Relaxed structures: TiN(001) on Ta-ended TaN(0001) (ε-TaN structure)

The metal film is strained to fit the substrate, and the learned potential PET-MAD placed it. DFT then relaxed the substrate's upper half and the film's two nearest planes, with the rest of the film rigid.

The strained film alone (48 N and 48 Ti atoms), relaxed in r2SCAN+rVV10:
96
Lattice="0 8.9876 0 -12.9725 4.4938 0 0 0 26.5982" pbc="T T F"
N -6.477 2.287 14.768
N -2.149 2.283 14.764
N -12.958 4.522 14.759
N -8.632 4.524 14.762
N -4.308 4.511 14.776
N -10.795 6.773 14.767
N -6.465 6.783 14.769
N -2.145 6.808 14.777
N -12.958 8.982 14.78
N -8.638 9.007 14.777
N -4.31 9.019 14.763
N -10.798 11.302 14.775
Ti -4.326 2.235 14.914
Ti -2.143 4.447 14.903
Ti -6.437 4.522 14.912
Ti -10.79 4.554 14.92
Ti -12.957 6.718 14.918
Ti -8.621 6.723 14.915
Ti -4.294 6.846 14.909
Ti -10.799 8.947 14.905
Ti -6.504 9.009 14.912
Ti -2.155 9.051 14.92
Ti -8.646 11.345 14.907
Ti -12.959 11.381 14.904
N -2.145 4.523 16.848
N -4.305 6.778 16.85
N -10.797 9.015 16.848
N -12.958 11.273 16.848
Ti -6.478 2.279 16.891
N -4.314 2.273 16.854
Ti -2.151 2.306 16.897
Ti -12.958 4.517 16.902
N -10.794 4.532 16.856
Ti -8.627 4.514 16.897
N -6.465 4.529 16.852
Ti -4.303 4.537 16.885
Ti -2.144 6.736 16.883
N -12.957 6.765 16.855
Ti -10.793 6.799 16.898
N -8.63 6.766 16.853
Ti -6.466 6.771 16.891
Ti -12.958 9.045 16.871
Ti -8.64 9.039 16.882
N -6.478 9.021 16.851
Ti -4.317 9.017 16.897
N -2.15 9.028 16.856
Ti -10.798 11.229 16.881
N -8.638 11.271 16.85
N -6.472 2.28 18.947
Ti -4.31 2.28 18.947
N -2.148 2.28 18.947
N -12.958 4.527 18.947
Ti -10.796 4.527 18.947
N -8.634 4.527 18.947
Ti -6.472 4.527 18.947
N -4.31 4.527 18.947
Ti -2.148 4.527 18.947
Ti -12.958 6.774 18.947
N -10.796 6.774 18.947
Ti -8.634 6.774 18.947
N -6.472 6.774 18.947
Ti -4.31 6.774 18.947
N -2.148 6.774 18.947
N -12.958 9.02 18.947
Ti -10.796 9.021 18.947
N -8.634 9.021 18.947
Ti -6.472 9.021 18.947
N -4.31 9.021 18.947
Ti -2.148 9.021 18.947
Ti -12.958 11.267 18.947
N -10.796 11.267 18.947
Ti -8.634 11.267 18.947
Ti -6.472 2.28 21.06
N -4.31 2.28 21.06
Ti -2.148 2.28 21.06
Ti -12.958 4.527 21.06
N -10.796 4.527 21.06
Ti -8.634 4.527 21.06
N -6.472 4.527 21.06
Ti -4.31 4.527 21.06
N -2.148 4.527 21.06
N -12.958 6.774 21.06
Ti -10.796 6.774 21.06
N -8.634 6.774 21.06
Ti -6.472 6.774 21.06
N -4.31 6.774 21.06
Ti -2.148 6.774 21.06
Ti -12.958 9.02 21.06
N -10.796 9.021 21.06
Ti -8.634 9.02 21.06
N -6.472 9.021 21.06
Ti -4.31 9.02 21.06
N -2.148 9.021 21.06
N -12.958 11.267 21.06
Ti -10.796 11.267 21.06
N -8.634 11.267 21.06

The substrate's slab alone (45 N and 45 Ta atoms), relaxed in r2SCAN+rVV10:
90
Lattice="0 8.9876 0 -12.9725 4.4938 0 0 0 26.5982" pbc="T T F"
Ta 0 0 5.5
N -0.967 1.674 5.515
N -3.561 2.819 5.515
N -11.04 4.494 5.515
Ta -7.784 4.494 5.5
N -5.851 4.494 5.515
Ta -2.595 4.494 5.5
N -0.662 4.494 5.515
N -8.75 6.168 5.515
N -3.561 6.168 5.515
N -11.345 7.313 5.515
N -6.156 7.313 5.515
N -0.967 7.313 5.515
Ta -10.378 8.987 5.5
N -8.445 8.987 5.515
Ta -5.189 8.987 5.5
N -3.256 8.987 5.515
N -11.345 10.662 5.515
N -6.156 10.662 5.515
N -8.75 11.807 5.515
Ta -2.595 1.498 6.701
Ta -5.189 2.996 6.701
Ta 0 2.996 6.701
Ta -10.378 5.992 6.701
Ta -5.189 5.992 6.701
Ta 0 5.992 6.701
Ta -7.784 7.49 6.701
Ta -2.595 7.49 6.701
Ta -7.784 10.486 6.701
Ta -10.378 11.983 6.701
Ta 0 0 8.281
N -1.019 1.765 8.281
N -3.613 2.729 8.281
N -10.935 4.494 8.281
Ta -7.784 4.494 8.281
N -5.746 4.494 8.281
Ta -2.595 4.494 8.281
N -0.557 4.494 8.281
N -8.802 6.259 8.281
N -3.613 6.259 8.281
N -11.397 7.223 8.281
N -6.208 7.223 8.281
N -1.019 7.223 8.281
Ta -10.378 8.988 8.281
N -8.34 8.988 8.281
Ta -5.189 8.988 8.281
N -3.151 8.988 8.281
N -11.397 10.752 8.281
N -6.208 10.752 8.281
N -8.802 11.717 8.281
Ta -2.595 1.498 9.713
Ta -5.189 2.995 9.713
Ta -0.001 2.995 9.713
Ta -10.378 5.992 9.713
Ta -5.189 5.992 9.713
Ta 0 5.992 9.713
Ta -7.784 7.489 9.713
Ta -2.595 7.489 9.713
Ta -7.784 10.486 9.713
Ta -10.379 11.983 9.713
Ta 0 0 11.212
N -1.015 1.757 11.165
N -3.61 2.737 11.166
N -10.943 4.494 11.166
Ta -7.783 4.494 11.212
N -5.754 4.494 11.166
Ta -2.594 4.494 11.212
N -0.565 4.494 11.166
N -8.798 6.251 11.165
N -3.609 6.251 11.165
N -11.393 7.23 11.166
N -6.204 7.23 11.166
N -1.015 7.23 11.166
Ta -10.378 8.987 11.212
N -8.349 8.988 11.166
Ta -5.189 8.987 11.212
N -3.16 8.988 11.166
N -11.393 10.745 11.165
N -6.204 10.745 11.165
N -8.799 11.724 11.166
Ta -2.595 1.5 12.582
Ta -5.19 2.997 12.582
Ta -0.001 2.997 12.582
Ta -10.378 5.993 12.582
Ta -5.189 5.993 12.582
Ta 0 5.993 12.582
Ta -7.785 7.49 12.582
Ta -2.596 7.49 12.582
Ta -7.784 10.487 12.582
Ta -10.379 11.984 12.582

The strained film alone (48 N and 48 Ti atoms), relaxed in r2SCAN+rVV10:
96
Lattice="0 8.9876 0 -12.9725 4.4938 0 0 0 26.5982" pbc="T T F"
N -1.913 2.137 14.852
N -8.399 4.384 14.852
N -4.075 4.384 14.852
N -10.561 6.631 14.852
N -6.237 6.631 14.852
N -1.913 6.631 14.852
N -12.723 8.878 14.852
N -8.399 8.878 14.852
N -4.075 8.878 14.852
N -10.561 11.124 14.852
N -6.237 11.124 14.852
N -12.723 13.371 14.852
Ti -4.075 2.136 14.994
Ti -10.561 4.383 14.994
Ti -6.237 4.383 14.994
Ti -1.913 4.383 14.994
Ti -12.723 6.63 14.994
Ti -8.399 6.63 14.994
Ti -4.075 6.63 14.994
Ti -10.561 8.877 14.994
Ti -6.237 8.877 14.994
Ti -1.913 8.877 14.994
Ti -12.723 11.124 14.994
Ti -8.399 11.124 14.994
N -4.075 2.136 16.935
N -10.561 4.383 16.935
N -6.237 4.383 16.935
N -1.913 4.383 16.935
N -12.723 6.63 16.935
N -8.399 6.63 16.935
N -4.075 6.63 16.935
N -10.561 8.877 16.935
N -6.237 8.877 16.935
N -1.913 8.877 16.935
N -12.723 11.124 16.935
N -8.399 11.124 16.935
Ti -1.913 2.136 16.971
Ti -8.399 4.383 16.971
Ti -4.075 4.383 16.971
Ti -10.561 6.63 16.971
Ti -6.237 6.63 16.971
Ti -1.913 6.63 16.971
Ti -12.724 8.877 16.971
Ti -8.399 8.877 16.971
Ti -4.075 8.877 16.971
Ti -10.561 11.124 16.971
Ti -6.237 11.124 16.971
Ti -12.724 13.371 16.971
Ti -4.076 2.136 19.029
N -1.913 2.136 19.029
Ti -10.562 4.383 19.029
N -8.4 4.383 19.029
Ti -6.238 4.383 19.029
N -4.076 4.383 19.029
Ti -1.913 4.383 19.029
Ti -12.724 6.63 19.029
N -10.562 6.63 19.029
Ti -8.4 6.63 19.029
N -6.238 6.63 19.029
Ti -4.076 6.63 19.029
N -1.913 6.63 19.029
N -12.724 8.876 19.029
Ti -10.562 8.876 19.029
N -8.4 8.876 19.029
Ti -6.238 8.876 19.029
N -4.076 8.876 19.029
Ti -1.913 8.876 19.029
Ti -12.724 11.123 19.029
N -10.562 11.123 19.029
Ti -8.4 11.123 19.029
N -6.238 11.123 19.029
N -12.724 13.37 19.029
N -4.076 2.136 21.142
Ti -1.913 2.136 21.142
N -10.562 4.383 21.142
Ti -8.4 4.383 21.142
N -6.238 4.383 21.142
Ti -4.076 4.383 21.142
N -1.913 4.383 21.142
N -12.724 6.63 21.142
Ti -10.562 6.629 21.142
N -8.4 6.63 21.142
Ti -6.238 6.629 21.142
N -4.076 6.63 21.142
Ti -1.913 6.629 21.142
Ti -12.724 8.876 21.142
N -10.562 8.876 21.142
Ti -8.4 8.876 21.142
N -6.238 8.876 21.142
Ti -4.076 8.876 21.142
N -1.913 8.876 21.142
N -12.724 11.123 21.142
Ti -10.562 11.123 21.142
N -8.4 11.123 21.142
Ti -6.238 11.123 21.142
Ti -12.724 13.37 21.142
